Relaxed structures: In0.125Ga0.875As/Al0.9375Ga0.0625As0.75Sb0.25 on GaAs(001)

Each layer is strained to the substrate's lattice, and an alloy is one quasirandom cell.

A superlattice of the two layers (Al22As42Ga22In4Sb6), relaxed in r2SCAN:
96
Lattice="7.9917 0 0 0 7.9917 0 0 0 35.0137" pbc="T T T"
Ga 0.028 4.005 0.628
Ga 3.981 3.93 0.728
In 0.054 7.979 0.654
Ga 3.94 0.065 0.755
As 6.025 4.068 2.051
As 5.927 7.913 2.127
As 1.981 3.977 2.153
As 2.061 0.024 2.282
In 6.014 2.014 3.617
Ga 2.012 5.969 3.611
Ga 5.985 5.976 3.58
Ga 1.991 2.03 3.655
As 4.005 5.974 5.034
As 7.988 5.989 5.021
As 3.921 2.009 5.123
As 0.088 2.001 5.153
Ga 0.014 4.023 6.5
Ga 3.989 4.011 6.482
Ga 0.016 7.963 6.496
Ga 3.986 7.971 6.48
As 2.018 4.013 7.903
As 5.98 3.999 7.882
As 2.005 7.974 7.923
As 5.992 7.986 7.901
Ga 2.016 2.011 9.314
Ga 5.979 2.013 9.309
Ga 2.016 5.98 9.321
Ga 5.975 5.977 9.313
As 7.99 2.086 10.692
As 0.007 5.906 10.673
As 4 1.996 10.772
As 3.987 5.992 10.752
Ga 0.019 4.01 12.187
Ga 3.984 4.01 12.185
In 0.002 7.98 12.198
Ga 3.992 7.973 12.186
As 2.007 3.997 13.646
As 5.994 4.085 13.572
As 5.892 7.898 13.681
As 2.097 7.989 13.703
Ga 2.038 1.997 15.084
In 5.962 2.03 15.137
Ga 2.015 5.992 15.093
Ga 5.968 5.96 15.133
As 0.016 5.999 16.524
As 0.122 1.984 16.566
As 3.97 5.978 16.575
As 3.878 2.003 16.666
Al 0.117 3.985 17.931
Al 0.024 0.003 17.974
Al 3.864 4.012 18.022
Al 3.967 7.968 18.028
As 6.015 0.021 19.395
As 1.971 7.985 19.446
As 1.956 3.986 19.529
Sb 6.018 3.981 19.472
Al 1.981 1.951 20.93
Al 1.898 6.022 20.88
Al 6.106 6.132 20.921
Ga 5.998 1.882 20.99
As 0.011 1.933 22.404
As 3.974 1.903 22.387
Sb 3.993 6.044 22.41
As 0.016 6.068 22.424
Al 7.984 3.995 23.721
Al 4.002 3.867 23.802
Al 0.007 0.013 23.942
Al 3.988 0.083 24.03
As 1.974 0.019 25.402
As 6.015 0.019 25.413
Sb 1.975 3.986 25.406
Sb 6.015 3.986 25.415
Al 1.979 1.883 26.938
Al 1.992 6.118 26.922
Al 5.995 6.103 26.942
Al 6.011 1.898 26.958
As 3.983 1.932 28.345
As 0.011 1.937 28.364
As 0.01 6.057 28.373
As 3.98 6.069 28.354
Al 0.082 3.978 29.692
Al 3.899 3.995 29.664
Al 0 0.024 29.865
Al 3.996 0.011 29.873
As 2.003 3.96 31.186
Sb 5.973 3.991 31.219
As 1.989 0.033 31.282
As 6.003 0.036 31.302
Al 1.929 5.964 32.584
Al 2.017 2.025 32.725
Al 6.078 6.082 32.744
Ga 5.967 1.958 32.825
As 0.026 2.079 34.146
As 0.06 5.91 34.116
Sb 3.947 6.006 34.215
As 3.964 1.987 34.259
